Relaxed structures from a DFT study of the Σ9 (110) twist grain boundary in fcc Ir

They can include metastable forms and reference structures, such as a clean host or a free molecule. Learned potentials proposed many of the starting structures, and made any amorphous part.

One form of the boundary (Ir170), relaxed in r2SCAN:
170
Lattice="8.1564 0 0.0003 0 11.5349 0.0004 3.6531 5.1476 26.4393" pbc="T T T"
Ir 1.131 0.327 0.636
Ir 5.662 1.604 0.628
Ir 2.056 2.878 0.704
Ir 6.581 4.17 0.713
Ir 2.944 5.437 0.696
Ir 7.469 6.734 0.674
Ir 3.846 8.004 0.661
Ir 0.222 9.287 0.684
Ir 4.746 10.571 0.721
Ir 3.404 0.958 1.999
Ir 7.951 2.262 2.033
Ir 5.199 6.098 2.005
Ir 1.588 7.356 1.995
Ir 6.101 8.654 2.027
Ir 4.304 3.528 2.058
Ir 0.68 4.809 2.062
Ir 2.499 9.922 2.067
Ir 7.016 11.183 2.072
Ir 5.678 1.618 3.315
Ir 7.461 6.753 3.327
Ir 1.149 11.834 3.329
Ir 2.948 5.441 3.421
Ir 3.839 8.004 3.411
Ir 8.371 9.264 3.429
Ir 4.828 10.524 3.444
Ir 1.983 2.968 3.465
Ir 6.6 4.193 3.46
Ir 3.408 0.99 4.599
Ir 7.861 2.145 4.708
Ir 4.292 3.519 4.74
Ir 5.24 6.155 4.68
Ir 1.52 7.296 4.67
Ir 2.538 9.913 4.767
Ir 7.148 11.168 4.835
Ir 7.675 5.567 5.662
Ir 7.198 8.125 5.668
Ir 5.467 1.54 5.923
Ir 5.218 9.699 5.857
Ir 1.389 11.943 5.938
Ir 1.131 3.753 6.016
Ir 3.114 5.331 6.202
Ir 3.602 7.891 6.181
Ir 3.079 2.31 7.028
Ir 6.644 3.55 7.107
Ir 8.393 9.944 7.109
Ir 3.788 11.327 7.143
Ir 5.614 6.173 7.188
Ir 1.17 7.313 7.183
Ir 7.489 12.481 7.261
Ir 8.911 2.934 8.441
Ir 4.311 4.208 8.44
Ir 7.041 8.026 8.447
Ir 2.531 9.275 8.405
Ir 6.063 10.489 8.363
Ir 7.932 5.463 8.451
Ir 3.395 6.718 8.517
Ir 1.607 11.855 8.545
Ir 5.237 13.169 8.53
Ir 2.951 2.282 9.806
Ir 6.586 3.545 9.806
Ir 2.04 4.815 9.816
Ir 4.773 8.662 9.807
Ir 8.392 9.94 9.796
Ir 3.884 11.202 9.811
Ir 5.682 6.121 9.857
Ir 9.284 7.374 9.862
Ir 7.495 12.511 9.863
Ir 6.143 10.582 11.15
Ir 8.84 2.897 11.167
Ir 4.319 4.181 11.158
Ir 7.938 5.459 11.186
Ir 3.403 6.74 11.176
Ir 7.043 8.026 11.204
Ir 2.51 9.301 11.164
Ir 1.601 11.869 11.231
Ir 5.227 13.142 11.214
Ir 6.584 3.54 12.516
Ir 2.048 4.807 12.527
Ir 4.775 8.662 12.528
Ir 8.399 9.942 12.523
Ir 3.87 11.223 12.533
Ir 2.965 13.79 12.531
Ir 5.669 6.102 12.57
Ir 9.308 7.376 12.572
Ir 7.496 12.508 12.575
Ir 8.845 2.893 13.908
Ir 4.315 4.176 13.864
Ir 7.94 5.46 13.906
Ir 3.411 6.741 13.916
Ir 7.035 8.022 13.911
Ir 2.502 9.308 13.867
Ir 6.142 10.581 13.869
Ir 9.762 11.876 13.912
Ir 5.226 13.144 13.923
Ir 6.583 3.542 15.225
Ir 10.209 4.814 15.208
Ir 4.768 8.658 15.235
Ir 5.667 6.102 15.289
Ir 9.301 7.383 15.275
Ir 8.407 9.943 15.263
Ir 3.872 11.224 15.253
Ir 7.491 12.503 15.281
Ir 2.97 13.787 15.272
Ir 4.316 4.173 16.576
Ir 7.926 5.482 16.628
Ir 3.418 6.743 16.643
Ir 7.037 8.022 16.632
Ir 2.526 9.309 16.577
Ir 6.128 10.563 16.581
Ir 9.77 11.869 16.623
Ir 5.224 13.139 16.633
Ir 8.86 14.402 16.633
Ir 6.574 3.514 17.909
Ir 10.203 4.829 17.894
Ir 8.416 9.966 17.921
Ir 9.279 7.409 18.034
Ir 4.77 8.657 17.992
Ir 3.879 11.221 17.988
Ir 7.499 12.476 17.999
Ir 2.899 13.75 17.998
Ir 5.747 6.194 18.076
Ir 4.322 4.203 19.178
Ir 8.022 5.357 19.296
Ir 3.417 6.739 19.33
Ir 10.64 9.371 19.256
Ir 6.197 10.511 19.251
Ir 5.167 13.133 19.332
Ir 8.732 14.374 19.411
Ir 8.696 11.352 20.237
Ir 8.209 8.792 20.258
Ir 10.679 12.931 20.423
Ir 10.421 4.74 20.501
Ir 6.343 15.143 20.516
Ir 6.592 6.984 20.582
Ir 4.612 8.558 20.771
Ir 4.136 11.116 20.777
Ir 4.663 5.516 21.604
Ir 9.272 6.771 21.672
Ir 7.519 13.164 21.699
Ir 3.949 14.539 21.731
Ir 10.29 9.387 21.769
Ir 6.571 10.528 21.759
Ir 8.402 15.694 21.84
Ir 6.982 6.159 22.995
Ir 3.439 7.419 23.01
Ir 7.972 8.68 23.028
Ir 8.862 11.243 23.018
Ir 5.21 12.49 22.979
Ir 9.827 13.716 22.973
Ir 10.661 4.85 23.11
Ir 4.35 9.931 23.112
Ir 6.132 15.066 23.124
Ir 4.794 5.501 24.367
Ir 9.312 6.762 24.372
Ir 5.71 8.029 24.412
Ir 10.222 9.328 24.444
Ir 6.612 10.586 24.434
Ir 11.13 11.875 24.377
Ir 7.507 13.156 24.381
Ir 3.859 14.421 24.406
Ir 8.407 15.726 24.44
Ir 7.064 6.112 25.718
Ir 8.866 11.247 25.743
Ir 5.229 12.513 25.726
Ir 9.755 13.805 25.735
Ir 11.588 7.397 25.755
Ir 7.964 8.68 25.778
Ir 4.341 9.949 25.765
Ir 6.148 15.08 25.811
Ir 10.68 16.356 25.803

One form of the boundary (Ir162), relaxed in r2SCAN:
162
Lattice="8.1564 0 -0.0024 0 11.5349 -0.0025 -2.6724 -2.548 25.3331" pbc="T T T"
Ir 2.259 0.644 0.005
Ir 3.176 3.206 0.027
Ir 4.078 5.767 0
Ir 0.439 7.052 0.036
Ir 1.373 9.617 0.009
Ir 5.89 10.886 -0.006
Ir -0.002 0 1.345
Ir 0.903 2.564 1.33
Ir 5.44 3.845 1.33
Ir 6.338 6.409 1.338
Ir 3.634 10.255 1.333
Ir 4.527 1.276 1.368
Ir 1.816 5.13 1.37
Ir 2.712 7.688 1.359
Ir 7.253 8.973 1.363
Ir 7.705 4.482 2.647
Ir 2.253 0.656 2.74
Ir 6.793 1.925 2.663
Ir 3.171 3.204 2.727
Ir 4.092 5.752 2.74
Ir 4.986 8.34 2.688
Ir 1.359 9.606 2.712
Ir 5.87 10.902 2.745
Ir 0.477 7.04 2.762
Ir 0.902 2.547 4.039
Ir 5.441 3.861 4.038
Ir -0.036 -0.003 4.103
Ir 6.377 6.413 4.084
Ir 2.721 7.67 4.098
Ir 7.249 8.972 4.088
Ir 3.623 10.27 4.075
Ir 4.447 1.346 4.173
Ir 1.9 5.065 4.176
Ir 6.705 1.948 5.272
Ir -0.363 4.466 5.255
Ir 4.959 8.305 5.293
Ir 1.385 9.64 5.3
Ir 2.225 0.619 5.438
Ir 4.126 5.794 5.437
Ir 0.434 6.976 5.442
Ir 5.896 10.965 5.417
Ir 1.902 3.214 6.333
Ir 4.454 3.209 6.338
Ir 0.463 -0.557 7.242
Ir 4.14 0.62 7.22
Ir 2.239 5.796 7.23
Ir 5.923 6.98 7.231
Ir -0.344 1.951 7.402
Ir 6.723 4.467 7.398
Ir 1.408 8.307 7.374
Ir 4.981 9.639 7.373
Ir 1.917 1.348 8.495
Ir 4.462 5.069 8.485
Ir 6.397 -0.001 8.572
Ir 5.459 2.553 8.626
Ir 0.924 3.866 8.636
Ir -0.016 6.418 8.557
Ir 3.641 7.673 8.586
Ir -0.887 8.978 8.583
Ir 2.74 10.278 8.578
Ir 0.496 -0.631 9.912
Ir 4.111 0.66 9.917
Ir 3.192 3.207 9.947
Ir 2.272 5.758 9.943
Ir 5.888 7.048 9.909
Ir -0.428 1.931 10.013
Ir 6.816 4.485 10.003
Ir 1.379 8.343 9.966
Ir 5.003 9.611 9.965
Ir 6.363 0.004 11.324
Ir 1.836 1.282 11.299
Ir 5.461 2.568 11.332
Ir 0.928 3.848 11.34
Ir 4.55 5.135 11.277
Ir 0.015 6.416 11.305
Ir 3.643 7.695 11.332
Ir -0.887 8.978 11.318
Ir 2.735 10.258 11.327
Ir 0.472 -0.641 12.642
Ir 4.098 0.648 12.639
Ir 5.902 7.061 12.633
Ir -0.426 1.921 12.699
Ir 3.196 3.211 12.666
Ir 6.817 4.491 12.663
Ir 2.28 5.77 12.666
Ir 1.378 8.333 12.693
Ir 5.005 9.623 12.689
Ir 2.742 -1.277 14.005
Ir 6.364 0.003 14.014
Ir 1.834 1.286 13.999
Ir 5.462 2.565 14.027
Ir 4.549 5.133 13.991
Ir 0.016 6.413 13.999
Ir 3.641 7.699 14.033
Ir -0.887 8.977 14.008
Ir 0.927 3.846 14.055
Ir -1.34 4.496 15.329
Ir 5.905 7.051 15.318
Ir 0.473 -0.63 15.367
Ir 4.098 0.638 15.366
Ir -0.411 1.934 15.423
Ir 3.205 3.224 15.389
Ir 2.285 5.774 15.385
Ir 1.365 8.321 15.415
Ir 4.981 9.612 15.42
Ir 6.363 0.003 16.749
Ir 1.835 1.308 16.745
Ir 4.553 5.115 16.695
Ir 0.018 6.429 16.705
Ir 2.736 -1.297 16.754
Ir 5.492 2.563 16.774
Ir 1.015 3.913 16.847
Ir 3.559 7.634 16.837
Ir -0.921 8.982 16.76
Ir -1.246 4.515 17.933
Ir 5.821 7.03 17.929
Ir 0.495 -0.658 17.959
Ir 4.068 0.674 17.958
Ir -0.446 2.001 18.101
Ir 3.238 3.185 18.102
Ir 1.337 8.361 18.112
Ir 5.013 9.538 18.09
Ir 1.023 5.772 18.994
Ir 3.575 5.767 18.999
Ir -0.419 -1.984 19.915
Ir 5.043 2.005 19.89
Ir 1.351 3.187 19.895
Ir 3.252 8.362 19.893
Ir 4.091 -0.659 20.031
Ir 0.517 0.676 20.038
Ir 5.84 4.515 20.077
Ir -1.228 7.034 20.06
Ir -1.773 0.009 21.244
Ir 2.756 1.311 21.233
Ir -0.901 2.568 21.248
Ir 3.576 3.916 21.156
Ir 1.03 7.636 21.159
Ir 5.513 8.984 21.229
Ir 1.854 -1.288 21.257
Ir 0.035 5.12 21.294
Ir 4.574 6.434 21.293
Ir -0.393 -1.921 22.587
Ir 4.118 -0.625 22.62
Ir 0.491 0.641 22.643
Ir 4.999 1.941 22.57
Ir 1.385 3.229 22.592
Ir 2.306 5.777 22.605
Ir 3.224 8.325 22.592
Ir -2.229 4.499 22.685
Ir -1.317 7.056 22.669
Ir 1.843 -1.274 23.998
Ir -1.776 0.008 23.969
Ir 2.764 1.293 23.973
Ir -0.861 2.572 23.994
Ir 3.661 3.851 23.962
Ir 0.037 5.136 24.002
Ir 4.574 6.417 24.002
Ir 0.949 7.705 23.964
Ir 5.478 8.981 23.987
Ir 4.103 -0.635 25.323
Ir 5.037 1.93 25.296
Ir 2.301 5.775 25.304

One form of the boundary (Ir168), relaxed in r2SCAN:
168
Lattice="8.1564 0 0.011 0 11.5349 0.0029 1.8488 -1.1407 26.3314" pbc="T T T"
Ir 2.275 0.636 0.027
Ir 6.804 1.924 0.029
Ir 3.159 3.209 0.032
Ir 0.451 7.053 0.014
Ir 5.435 3.852 1.309
Ir 3.635 10.248 1.324
Ir 8.159 0.006 1.354
Ir 4.524 1.292 1.385
Ir 0.906 2.559 1.378
Ir 1.82 5.14 1.364
Ir 6.352 6.401 1.359
Ir 2.722 7.692 1.385
Ir 7.241 8.966 1.354
Ir 2.256 0.628 2.727
Ir 6.789 1.924 2.736
Ir 7.722 4.506 2.718
Ir 4.079 5.768 2.713
Ir 0.461 7.062 2.744
Ir 4.996 8.329 2.687
Ir 1.357 9.605 2.675
Ir 5.894 10.891 2.667
Ir 3.15 3.175 2.761
Ir 5.446 3.85 3.989
Ir 3.635 10.222 4.016
Ir 8.115 0.013 4.061
Ir 4.499 1.26 4.118
Ir 0.928 2.538 4.126
Ir 1.786 5.128 4.073
Ir 6.365 6.423 4.084
Ir 7.258 8.97 4.102
Ir 2.692 7.695 4.169
Ir 5.032 8.286 5.319
Ir 1.396 9.79 5.31
Ir 3.205 3.178 5.419
Ir 7.695 4.54 5.392
Ir 3.987 5.743 5.424
Ir 5.816 10.935 5.387
Ir 6.889 1.946 5.474
Ir 3.222 -0.07 6.212
Ir 8.026 7.966 6.388
Ir 1.39 5.968 6.529
Ir 1.404 1.761 6.648
Ir 5.461 3.893 6.582
Ir 7.968 -0.189 6.799
Ir 3.228 7.795 6.987
Ir 4.017 2.015 7.734
Ir 6.927 5.823 7.693
Ir 7.716 3.233 7.756
Ir 3.221 4.591 7.753
Ir 5.852 8.36 7.757
Ir 1.444 9.536 7.842
Ir 5.081 11.004 7.842
Ir 2.74 0.065 9.011
Ir 6.404 1.34 9.059
Ir 1.817 2.637 9.083
Ir 0.953 5.222 9.06
Ir 4.539 6.5 9.053
Ir 8.161 7.753 9.104
Ir 3.664 9.073 9.15
Ir 7.299 10.316 9.084
Ir 5.476 3.914 9.172
Ir 8.656 0.701 10.411
Ir 7.751 3.256 10.438
Ir 3.184 4.589 10.412
Ir 6.825 5.842 10.441
Ir 2.286 7.132 10.443
Ir 4.117 1.999 10.45
Ir 5.933 8.406 10.475
Ir 1.396 9.693 10.509
Ir 5.031 10.966 10.47
Ir 2.759 0.074 11.794
Ir 6.388 1.364 11.789
Ir 1.859 2.63 11.781
Ir 0.941 5.204 11.8
Ir 4.561 6.472 11.774
Ir 8.195 7.758 11.823
Ir 3.673 9.039 11.838
Ir 7.278 10.331 11.813
Ir 5.469 3.92 11.857
Ir 8.65 0.713 13.131
Ir 4.118 1.997 13.144
Ir 5.02 -0.567 13.165
Ir 7.744 3.278 13.169
Ir 3.203 4.561 13.171
Ir 6.838 5.84 13.158
Ir 2.297 7.123 13.16
Ir 5.923 8.404 13.185
Ir 1.391 9.687 13.198
Ir 2.763 0.07 14.516
Ir 6.368 1.362 14.491
Ir 1.845 2.643 14.507
Ir 9.099 5.197 14.53
Ir 4.572 6.481 14.472
Ir 8.182 7.771 14.548
Ir 3.652 9.037 14.541
Ir 7.282 10.327 14.535
Ir 5.48 3.929 14.555
Ir 8.644 0.707 15.82
Ir 5.01 -0.565 15.859
Ir 4.107 1.995 15.854
Ir 7.755 3.269 15.886
Ir 3.215 4.559 15.888
Ir 6.857 5.812 15.917
Ir 2.29 7.145 15.891
Ir 5.923 8.402 15.879
Ir 1.385 9.699 15.919
Ir 2.742 0.085 17.245
Ir 6.377 1.328 17.179
Ir 1.88 2.648 17.225
Ir 4.565 6.487 17.157
Ir 8.224 7.764 17.246
Ir 5.502 3.901 17.276
Ir 9.088 5.179 17.269
Ir 3.637 9.06 17.27
Ir 7.301 10.335 17.318
Ir 4.96 -0.603 18.487
Ir 8.597 0.865 18.487
Ir 4.188 2.041 18.573
Ir 3.114 4.578 18.636
Ir 6.82 5.81 18.576
Ir 2.324 7.167 18.573
Ir 6.024 8.386 18.595
Ir 6.813 2.606 19.342
Ir 2.073 10.59 19.53
Ir 4.579 6.508 19.747
Ir 8.637 8.639 19.681
Ir 8.65 4.432 19.8
Ir 2.014 2.435 19.941
Ir 6.819 10.471 20.117
Ir 4.225 -0.535 20.942
Ir 6.053 4.658 20.906
Ir 2.346 5.861 20.937
Ir 6.836 7.223 20.91
Ir 3.152 8.455 20.855
Ir 8.645 0.611 21.019
Ir 5.008 2.115 21.011
Ir 2.783 1.43 22.227
Ir 7.349 2.706 22.161
Ir 3.676 3.978 22.245
Ir 9.113 7.863 22.203
Ir 5.541 9.141 22.212
Ir 6.406 0.178 22.313
Ir 8.255 5.273 22.256
Ir 4.594 6.551 22.34
Ir 1.926 10.388 22.268
Ir 5.045 2.072 23.642
Ir 9.58 3.339 23.586
Ir 5.962 4.633 23.616
Ir 2.319 5.895 23.611
Ir 6.891 7.226 23.568
Ir 3.252 8.477 23.593
Ir 7.785 9.772 23.602
Ir 4.147 -0.49 23.662
Ir 8.684 0.796 23.655
Ir 7.319 2.709 24.944
Ir 5.516 9.109 24.944
Ir 6.406 0.153 25.005
Ir 2.8 1.435 24.975
Ir 3.689 4 24.97
Ir 8.221 5.26 24.965
Ir 4.605 6.549 25.02
Ir 9.135 7.841 24.951
Ir 1.882 10.395 24.975
Ir 9.59 3.347 26.315
Ir 5.927 4.627 26.331
Ir 6.882 7.191 26.297
Ir 3.237 8.477 26.3
Ir 7.766 9.765 26.302
